Relaxed crystal structures

FeNbTe2 (Pmna), relaxed in r2SCAN:
{"group": "Pmna", "cell": {"a": 8.089, "b": 7.659, "c": 6.383}, "sites": [["Nb", "4e", 0.2037, 0, 0], ["Fe", "4h", 0, 0.1112, 0.3667], ["Te", "4g", 0.25, 0.3051, 0.25], ["Te", "4h", 0, 0.218, 0.7587]]}

CoNbTe2 (P21/c), relaxed in r2SCAN:
{"group": "P2_1/c", "cell": {"a": 7.626, "b": 6.338, "c": 7.909, "beta": 91.4}, "sites": [["Co", "4e", 0.1066, 0.1486, 0.4975], ["Nb", "4e", 0.014, 0.5182, 0.7013], ["Te", "4e", 0.2168, 0.7549, 0.4763], ["Te", "4e", 0.3044, 0.2486, 0.7495]]}

FeNbTe2 (P3m1), relaxed in r2SCAN:
{"group": "P3m1", "cell": {"a": 4.094, "c": 7.091}, "sites": [["Fe", "1a", 0, 0, 0], ["Nb", "1b", "1/3", "2/3", 0.1356], ["Te", "1a", 0, 0, 0.3675], ["Te", "1c", "2/3", "1/3", 0.8638]]}

CoFeNb2Te4 (P3m1), relaxed in r2SCAN:
{"group": "P3m1", "cell": {"a": 4.048, "c": 14.206}, "sites": [["Fe", "1a", 0, 0, 0], ["Nb", "1b", "1/3", "2/3", 0.0683], ["Te", "1a", 0, 0, 0.1846], ["Te", "1c", "2/3", "1/3", 0.9308], ["Co", "1a", 0, 0, 0.5103], ["Nb", "1b", "1/3", "2/3", 0.5686], ["Te", "1a", 0, 0, 0.6852], ["Te", "1c", "2/3", "1/3", 0.4289]]}

NbVTe4 (P-3m1), relaxed in r2SCAN:
{"group": "P-3m1", "cell": {"a": 3.721, "c": 14.015}, "sites": [["V", "1a", 0, 0, 0], ["Nb", "1b", 0, 0, 0.5], ["Te", "2d", "1/3", "2/3", 0.1198], ["Te", "2d", "1/3", "2/3", 0.6292]]}

TiNb3Te6 (P6322), relaxed in r2SCAN:
{"group": "P6_322", "cell": {"a": 6.491, "c": 14.047}, "sites": [["Ti", "2c", "1/3", "2/3", 0.25], ["Nb", "2a", 0, 0, 0], ["Nb", "4f", "1/3", "2/3", 0.0008], ["Te", "12i", 0.3338, 0.0049, 0.1275]]}

TiNb3Te2Se4 (C2221), relaxed in r2SCAN:
{"group": "C222_1", "cell": {"a": 6.164, "b": 10.77, "c": 13.417}, "sites": [["Ti", "4b", 0, 0.3508, 0.25], ["Nb", "4a", -0.0167, 0, 0], ["Nb", "8c", -0.0299, 0.3351, 0.0004], ["Se", "8c", 0.3102, 0.0006, 0.124], ["Te", "8c", 0.8038, 0.1633, 0.1391], ["Se", "8c", 0.31, 0.3346, 0.1185]]}

TiNb4Te2Se6 (P63/mmc), relaxed in PBEsol:
{"group": "P6_3/mmc", "cell": {"a": 6.976, "c": 12.769}, "sites": [["Ti", "2a", 0, 0, 0], ["Nb", "2b", 0, 0, 0.25], ["Nb", "6h", 0.499, -0.002, 0.25], ["Se", "12k", 0.8329, 0.6658, 0.1205], ["Te", "4f", "1/3", "2/3", 0.103]]}

Ti2Nb7WTe4Se12 (P-6m2), relaxed in r2SCAN:
{"group": "P-6m2", "cell": {"a": 7.05, "c": 13.192}, "sites": [["W", "1a", 0, 0, 0], ["Nb", "1b", 0, 0, 0.5], ["Ti", "2g", 0, 0, 0.2512], ["Nb", "3j", 0.4982, 0.5018, 0], ["Nb", "3k", 0.5006, 0.4994, 0.5], ["Se", "6n", 0.8361, 0.1639, 0.1231], ["Te", "2h", "1/3", "2/3", 0.1431], ["Se", "6n", 0.1661, 0.8339, 0.3745], ["Te", "2i", "2/3", "1/3", 0.3578]]}

TiNb4Te2Se6 (P63/mmc), relaxed in r2SCAN:
{"group": "P6_3/mmc", "cell": {"a": 7.082, "c": 13.138}, "sites": [["Ti", "2a", 0, 0, 0], ["Nb", "2b", 0, 0, 0.25], ["Nb", "6h", 0.4998, -0.0004, 0.25], ["Se", "12k", 0.8341, 0.6682, 0.1242], ["Te", "4f", "1/3", "2/3", 0.1085]]}

TiNb3VTe2Se6 (P63/mmc), relaxed in PBEsol:
{"group": "P6_3/mmc", "cell": {"a": 6.942, "c": 12.736}, "sites": [["Ti", "2a", 0, 0, 0], ["V", "2b", 0, 0, 0.25], ["Nb", "6h", 0.4974, -0.0052, 0.25], ["Se", "12k", 0.8371, 0.6742, 0.1245], ["Te", "4f", "1/3", "2/3", 0.1003]]}

Ti2Nb8Te3Se13 (P3m1), relaxed in r2SCAN:
{"group": "P3m1", "cell": {"a": 7.055, "c": 13.027}, "sites": [["Ti", "1a", 0, 0, 0], ["Ti", "1a", 0, 0, 0.4989], ["Nb", "1a", 0, 0, 0.2452], ["Nb", "1a", 0, 0, 0.7538], ["Nb", "3d", 0.4958, 0.5042, 0.2459], ["Nb", "3d", 0.5007, 0.4993, 0.7521], ["Se", "3d", 0.8332, 0.1668, 0.1189], ["Se", "3d", 0.8336, 0.1664, 0.3719], ["Se", "3d", 0.1656, 0.8344, 0.6257], ["Se", "3d", 0.1671, 0.8329, 0.8802], ["Se", "1b", "1/3", "2/3", 0.1195], ["Te", "1b", "1/3", "2/3", 0.3929], ["Te", "1c", "2/3", "1/3", 0.6084], ["Te", "1c", "2/3", "1/3", 0.8945]]}

TiTaNb3Te2Se6 (P63/mmc), relaxed in PBEsol:
{"group": "P6_3/mmc", "cell": {"a": 6.968, "c": 12.81}, "sites": [["Ti", "2a", 0, 0, 0], ["Ta", "2b", 0, 0, 0.25], ["Nb", "6h", 0.4981, -0.0038, 0.25], ["Se", "12k", 0.8334, 0.6668, 0.1211], ["Te", "4f", "1/3", "2/3", 0.1028]]}

TiNb4Te8 (P63/mmc), relaxed in PBEsol:
{"group": "P6_3/mmc", "cell": {"a": 7.371, "c": 13.556}, "sites": [["Ti", "2a", 0, 0, 0], ["Nb", "2b", 0, 0, 0.25], ["Nb", "6h", 0.4918, -0.0164, 0.25], ["Te", "12k", 0.8304, 0.6608, 0.1196], ["Te", "4f", "1/3", "2/3", 0.1117]]}

TiNb4Te2S6 (P63/mmc), relaxed in PBEsol:
{"group": "P6_3/mmc", "cell": {"a": 6.746, "c": 12.276}, "sites": [["Ti", "2a", 0, 0, 0], ["Nb", "2b", 0, 0, 0.25], ["Nb", "6h", 0.5024, 0.0048, 0.25], ["S", "12k", 0.8353, 0.6706, 0.1231], ["Te", "4f", "1/3", "2/3", 0.0957]]}

TiNb4Te2S6 (P63/mmc), relaxed in r2SCAN:
{"group": "P6_3/mmc", "cell": {"a": 6.849, "c": 12.599}, "sites": [["Ti", "2a", 0, 0, 0], ["Nb", "2b", 0, 0, 0.25], ["Nb", "6h", 0.5035, 0.007, 0.25], ["S", "12k", 0.8363, 0.6726, 0.1263], ["Te", "4f", "1/3", "2/3", 0.1013]]}

TiNb4Te2S6 (Cmce), relaxed in r2SCAN:
{"group": "Cmce", "cell": {"a": 6.852, "b": 11.861, "c": 12.564}, "sites": [["Ti", "4a", 0, 0, 0], ["Nb", "8f", 0, 0.0028, 0.2548], ["Nb", "8e", 0.25, 0.25, 0.25], ["Te", "8f", 0, 0.3335, 0.0949], ["S", "8f", 0, 0.8386, 0.1329], ["S", "16g", 0.2441, 0.0833, 0.1266]]}

TiNb4Te2S6 (P-1), relaxed in r2SCAN:
{"group": "P-1", "cell": {"a": 6.818, "b": 7.012, "c": 7.086, "alpha": 104.53, "beta": 104.09, "gamma": 119.05}, "sites": [["Ti", "1a", 0, 0, 0], ["Nb", "2i", 0.2268, 0.7101, 0.4985], ["Nb", "2i", 0.2737, 0.295, 0.5146], ["Te", "2i", 0.2493, 0.5858, 0.8335], ["S", "2i", 0.1869, 0.0218, 0.7254], ["S", "2i", 0.2762, 0.442, 0.2356], ["S", "2i", 0.303, 0.9791, 0.2822]]}
